Relaxed structures from a DFT study of rutile TiO2 with 1 Al for Ti and 1 F for O in 8 formula units; lowest arrangement found, (110) film clamped to the lattice of SnO2

They can include metastable forms, forms that only their symmetry keeps from distorting, and reference structures, such as a clean host or a free molecule. Many lattices were held, and may come from another functional. Learned potentials proposed many of the starting structures, and made any amorphous part.

A crystal, started in the rutile structure (1 Al, 1 F, 15 O and 7 Ti atoms), loosely relaxed in PBEsol while clamped as a (110) film:
24
Lattice="4.4476 4.4378 0.1084 4.7289 -4.7289 0 -4.5927 0.1412 -6.4772" pbc="T T T"
O 1.509 -3.086 -6.421
Ti 0.142 -4.302 -6.207
F 3.219 -1.386 -6.154
Ti 0.023 0.011 -6.082
O -0.978 0.974 -5.003
Ti 2.152 2.399 -4.991
O 0.861 3.666 -4.986
Al 2.384 -2.381 -4.791
O 0.925 -0.934 -4.705
O 3.738 0.816 -4.673
O 1.587 -3.311 -3.271
O 3.284 -1.574 -3.227
O 1.232 1.365 -3.224
O 3.005 3.099 -3.161
Ti 0.113 -0.255 -2.99
Ti 4.442 -0.071 -2.889
Ti 2.452 -2.595 -1.784
Ti 1.967 2.205 -1.826
O 1.004 -1.073 -1.731
O 5.505 -1.066 -1.623
O 3.574 0.842 -1.65
O 3.864 -3.891 -1.529
O 3.324 -1.53 -0.004
O 6.016 1.173 0.051

A crystal, started in the rutile structure (1 Al, 1 F, 15 O and 7 Ti atoms), loosely relaxed in PBEsol while clamped as a (110) film:
24
Lattice="4.401 4.4696 0.0378 4.7289 -4.7289 0 -4.5694 0.1252 -6.4419" pbc="T T T"
O -1.372 -1.325 -6.367
O -3.14 1.509 -6.364
O 1.286 1.379 -6.315
F 3.313 -1.494 -6.12
O 0.906 -0.951 -4.853
Ti 2.118 2.328 -4.945
O 3.67 0.803 -4.825
Al 2.321 -2.392 -4.743
O -1.026 0.97 -4.594
O 0.818 3.645 -4.605
Ti -0.053 -0.048 -3.538
Ti 4.488 -0.06 -3.449
O 1.439 -3.177 -3.177
O 3.151 -1.444 -3.172
O 1.364 1.254 -3.152
O 3.096 3.028 -3.094
Ti 2.224 2.019 -1.774
Ti 2.241 -2.239 -1.708
O 3.672 0.731 -1.564
O 3.761 -3.72 -1.428
O 5.622 -1.16 -1.442
O 0.931 -0.944 -1.444
Ti 4.737 -4.506 -0.176
Ti 4.71 -0.265 -0.225

A crystal, started in the rutile structure (1 Al, 1 F, 15 O and 7 Ti atoms), relaxed in PBEsol while clamped as a (110) film:
24
Lattice="4.4645 4.4166 0.1022 4.7289 -4.7289 0 -4.6011 0.1518 -6.4742" pbc="T T T"
O 1.476 -3.071 -6.428
F 3.17 -1.325 -6.157
Ti -4.362 0.176 -6.197
Ti -0.11 0.151 -6.093
O -1.064 1.069 -4.96
Ti 2.398 2.157 -4.991
O 0.93 3.633 -4.898
Al 2.253 -2.266 -4.784
O 0.826 -0.863 -4.738
O 3.718 0.805 -4.74
O 1.43 -3.152 -3.264
O 3.15 -1.437 -3.227
O 1.295 1.299 -3.21
O 3.075 3.005 -3.143
Ti 0.06 -0.227 -2.972
Ti 4.44 -0.053 -2.875
O 3.736 -3.794 -1.785
Ti 2.444 -2.55 -1.777
O 5.52 -1.099 -1.75
Ti 1.964 2.172 -1.806
O 0.832 -0.891 -1.482
O 3.628 0.801 -1.508
O 3.317 -1.532 -0.022
O 6.021 1.159 0.059

A crystal, started in the rutile structure (1 Al, 1 F, 15 O and 7 Ti atoms), relaxed in r2SCAN+rVV10 while clamped as a (110) film:
24
Lattice="4.4648 4.4218 0.0781 4.7114 -4.7113 0 -4.5908 0.142 -6.441" pbc="T T T"
O 1.468 -3.074 -6.389
Ti 0.332 -4.529 -6.194
F 3.154 -1.343 -6.17
Ti -0.105 0.137 -6.097
Ti 2.357 2.169 -4.974
O -1.043 1.05 -4.934
O 0.897 3.638 -4.889
Al 2.261 -2.276 -4.769
O 0.844 -0.871 -4.724
O 3.692 0.813 -4.738
O 1.442 -3.162 -3.254
O 3.164 -1.447 -3.23
O 1.294 1.325 -3.198
O 3.068 3.038 -3.148
Ti 0.071 -0.219 -2.986
Ti 4.444 -0.036 -2.903
Ti 2.457 -2.528 -1.763
Ti 1.976 2.202 -1.791
O 3.746 -3.784 -1.716
O 5.501 -1.068 -1.711
O 0.85 -0.899 -1.503
O 3.622 0.817 -1.531
O 3.288 -1.519 -0.022
O 6 1.172 0.041

A crystal, started in the rutile structure (1 Al, 1 F, 15 O and 7 Ti atoms), relaxed in LDA while clamped as a (110) film:
24
Lattice="4.4062 4.3616 0.0876 4.693 -4.693 0 -4.5529 0.1624 -6.4277" pbc="T T T"
O 1.468 -3.04 -6.388
Ti -4.327 0.179 -6.169
F 3.135 -1.321 -6.14
Ti -0.111 0.148 -6.071
O -1.06 1.061 -4.931
Ti 2.367 2.136 -4.943
O 0.907 3.592 -4.878
Al 2.239 -2.253 -4.746
O 0.817 -0.861 -4.715
O 3.675 0.789 -4.72
O 1.424 -3.125 -3.235
O 3.127 -1.429 -3.214
O 1.282 1.289 -3.21
O 3.029 2.972 -3.142
Ti 0.069 -0.223 -2.963
Ti 4.401 -0.057 -2.865
O 3.725 -3.768 -1.759
Ti 1.941 2.14 -1.784
Ti 2.436 -2.522 -1.736
O 5.467 -1.098 -1.731
O 0.839 -0.889 -1.474
O 3.577 0.797 -1.5
O 3.279 -1.529 -0.044
O 5.954 1.13 0.042
